Relaxed point defects in TlNbO4 (P21212)

Each is one defect in a periodic cell, named by the atoms that it adds and removes. Nearby atoms may have rearranged, and its site needn't be the most stable one. Unless it was free, the lattice is the bulk crystal's, which may come from another functional.

One O vacancy (Nb16O63Tl16), relaxed in r2SCAN:
95
Lattice="0 9.9773 -6.1007 0 19.9546 0 10.2133 -9.9773 12.2015" pbc="T T T"
O 1.341 8.834 -4.43
O 1.548 23.311 -3.991
Tl 0.064 7.443 -3.465
Tl 0.245 12.596 -3.283
Tl 0.031 17.617 -3.331
Tl 2.493 9.983 -2.979
Tl 2.616 19.924 -2.678
O 0.781 5.824 -2.144
O 0.978 11.048 -1.957
O 0.86 16.027 -2.021
O 1.33 21.296 -1.585
O 3.574 6.312 -0.782
O 1.463 18.745 -0.774
O 3.814 21.139 -0.846
O 1.497 8.611 -0.701
O 3.68 11.388 -0.582
O 1.458 3.779 -0.459
Nb 0.106 5.155 -0.472
O 1.519 13.689 -0.537
Nb 0.217 15.106 -0.525
O 3.585 16.223 -0.532
Nb 0.006 19.993 -0.108
Nb 2.637 22.278 0.006
Nb 2.723 17.693 0.253
Nb 2.686 7.629 0.388
O 3.984 3.751 0.628
O 4.137 8.835 0.631
Nb 2.349 12.288 0.566
O 1.013 6.266 0.732
O 1.018 11.039 0.697
O 1.093 16.292 0.685
O 1.143 1.353 0.827
O 4.03 13.832 0.926
O 4.074 18.934 0.855
O 3.259 1.738 1.897
O 3.46 6.391 1.915
O 6.736 3.581 1.965
O 6.638 8.335 1.983
O 1.821 8.505 2.036
O 6.673 18.559 1.987
O 3.45 11.402 2.052
O 3.201 16.887 2.148
Tl 5.103 2.447 2.629
Tl 2.273 4.678 2.634
Tl 5.124 12.491 2.839
Tl 2.685 14.981 2.871
Tl 5.002 7.398 3.004
Tl 5.112 17.533 3.027
Tl 7.686 5.029 3.319
Tl 7.733 19.938 3.253
Tl 7.692 14.891 3.398
O 5.72 15.621 3.823
O 5.934 10.651 3.957
O 4.134 -0.859 4.082
O 6.017 1.039 4.057
O 4.177 3.901 4.124
O 5.991 5.922 4.209
O 3.862 13.699 4.187
O 3.978 8.623 4.479
O 6.591 -1.405 5.257
O 8.842 1.35 5.364
O 6.686 8.542 5.43
O 6.555 13.606 5.357
O 8.624 16.303 5.356
O 8.684 6.303 5.506
O 8.697 11.307 5.474
Nb 5.157 0.196 5.647
O 6.57 3.633 5.6
Nb 4.895 4.77 5.581
Nb 4.98 14.911 5.621
Nb 5.389 9.894 5.728
Nb 7.53 -2.572 6.448
Nb 7.912 2.671 6.48
O 6.076 -3.892 6.647
Nb 7.829 12.681 6.552
O 9.022 -1.203 6.748
Nb 7.507 7.252 6.668
O 6.346 1.087 6.781
O 9.208 8.795 6.837
O 6.182 11.162 6.808
O 9.15 13.941 6.766
O 6.112 6.085 6.893
O 9.264 3.908 6.989
O 8.994 1.289 7.858
O 8.522 -3.512 8.08
O 8.566 11.627 8.178
O 7.045 3.138 8.292
O 8.467 6.6 8.305
Tl 7.656 0.057 8.925
Tl 10.17 12.371 9.341
O 9.315 -0.972 10.088
O 9.619 9.35 10.137
O 9.368 3.933 10.259
O 9.065 -6.131 10.526
Nb 10.015 -0.116 11.646
